Relaxed structures: Ge/Si0.5Ge0.5 on Ge0.9375Sn0.0625(001)

Each layer is strained to the substrate's lattice, and an alloy is one quasirandom cell.

Bulk Ge, strained in its (001) plane (Ge), relaxed in r2SCAN+rVV10:
{"group": "I4_1/amd", "origin": 2, "cell": {"a": 4.034, "c": 5.616}, "sites": [["Ge", "4a", 0, 0.25, 0.875]]}

Bulk Si0.5Ge0.5, strained in its (001) plane (Si0.5Ge0.5), relaxed in r2SCAN+rVV10:
{"group": "P2", "cell": {"a": 8.068, "b": 10.813, "c": 8.068, "beta": 90.0}, "sites": [["Ge", "1a", 0, 0.4371, 0], ["Ge", "1a", 0, 0.932, 0], ["Ge", "1c", 0.5, 0.4427, 0], ["Ge", "1c", 0.5, 0.9376, 0], ["Ge", "2e", 0.0038, 0.5645, 0.7461], ["Ge", "2e", 0.0039, 0.0602, 0.2538], ["Ge", "2e", 0.2519, 0.3153, 0.4961], ["Ge", "2e", 0.2522, 0.3097, 0.0038], ["Ge", "2e", 0.2538, 0.185, 0.7479], ["Ge", "2e", 0.2538, 0.69, 0.2519], ["Si", "1b", 0, 0.4375, 0.5], ["Si", "1b", 0, 0.9326, 0.5], ["Si", "1d", 0.5, 0.4426, 0.5], ["Si", "1d", 0.5, 0.9377, 0.5], ["Si", "2e", 0.2518, 0.815, 0.5036], ["Si", "2e", 0.2521, 0.81, 0.9964], ["Si", "2e", 0.2539, 0.1851, 0.2521], ["Si", "2e", 0.2539, 0.69, 0.7481], ["Si", "2e", 0.4964, 0.0606, 0.2538], ["Si", "2e", 0.4964, 0.5647, 0.7462]]}

A superlattice of the two layers (70 Ge and 26 Si atoms), relaxed in r2SCAN:
96
Lattice="8.0681 0 0 0 8.0681 0 0 0 33.0673" pbc="T T T"
Ge 0 0 0.699
Ge 4.034 0 0.656
Ge 0 4.034 0.71
Ge 4.034 4.034 0.666
Ge 2.026 0.006 2.089
Ge 2.027 4.028 2.095
Ge 6.042 4.041 2.095
Ge 6.042 8.062 2.089
Ge 2.023 2.016 3.504
Ge 6.045 2.016 3.493
Ge 2.023 6.052 3.493
Ge 6.045 6.052 3.504
Ge 4.036 2.016 4.911
Ge 8.066 2.016 4.9
Ge 0.002 6.052 4.9
Ge 4.032 6.052 4.911
Ge 0 0 6.31
Ge 4.034 0 6.317
Ge 0 4.034 6.31
Ge 4.034 4.034 6.317
Ge 2.016 0.001 7.72
Ge 6.052 -0.001 7.72
Ge 2.016 4.034 7.722
Ge 6.052 4.035 7.722
Ge 2.016 2.015 9.128
Ge 6.052 2.015 9.128
Ge 2.016 6.053 9.128
Ge 6.052 6.053 9.128
Ge 0.001 2.015 10.535
Ge 4.034 2.015 10.536
Ge -0.001 6.053 10.535
Ge 4.035 6.053 10.536
Ge 0 0 11.947
Ge 4.034 0 11.95
Ge 0 4.034 11.936
Ge 4.034 4.034 11.939
Ge 2.015 4.036 13.342
Ge 6.053 4.032 13.342
Ge 6.053 0.002 13.358
Ge 2.015 8.066 13.358
Ge 2.014 2.024 14.751
Ge 6.053 2.025 14.762
Ge 2.015 6.043 14.762
Ge 6.054 6.044 14.751
Ge 0.006 2.043 16.171
Ge 4.028 2.043 16.159
Ge 4.04 6.025 16.159
Ge 8.062 6.025 16.171
Ge 4.034 0 17.546
Si 0 4.034 17.547
Si 4.034 4.034 17.53
Ge 0 0 17.564
Si 6.043 4.01 18.838
Si 2.025 4.058 18.838
Si 6.043 0.024 18.9
Si 2.025 8.044 18.9
Ge 2.043 2.033 20.199
Si 6.025 2.034 20.19
Si 2.043 6.034 20.19
Ge 6.025 6.035 20.199
Si 4.065 2.049 21.543
Si 4.003 6.019 21.543
Ge 8.034 2.049 21.559
Ge 0.034 6.018 21.559
Ge 0 0 22.936
Ge 4.034 0 22.869
Si 0 4.034 22.93
Si 4.034 4.034 22.867
Ge 2.034 4.001 24.25
Ge 6.034 4.066 24.25
Ge 2.036 0.032 24.312
Ge 6.032 8.036 24.313
Si 2.05 2.036 25.662
Ge 6.019 2.036 25.661
Ge 2.049 6.032 25.661
Si 6.019 6.032 25.662
Ge 0.032 2.051 27.014
Si 4.004 2.051 27.009
Si 4.064 6.017 27.009
Ge 8.036 6.017 27.014
Ge 4.034 0 28.333
Si 4.034 4.034 28.342
Ge 0 0 28.395
Si 0 4.034 28.401
Si 6.032 0.031 29.711
Si 6.034 4.003 29.674
Si 2.034 4.065 29.674
Si 2.036 8.037 29.711
Ge 2.052 2.024 31.014
Si 6.017 2.024 31.022
Si 2.052 6.044 31.022
Ge 6.016 6.044 31.014
Si 4.058 2.022 32.377
Ge 8.042 2.022 32.367
Ge 0.026 6.046 32.367
Si 4.01 6.046 32.377
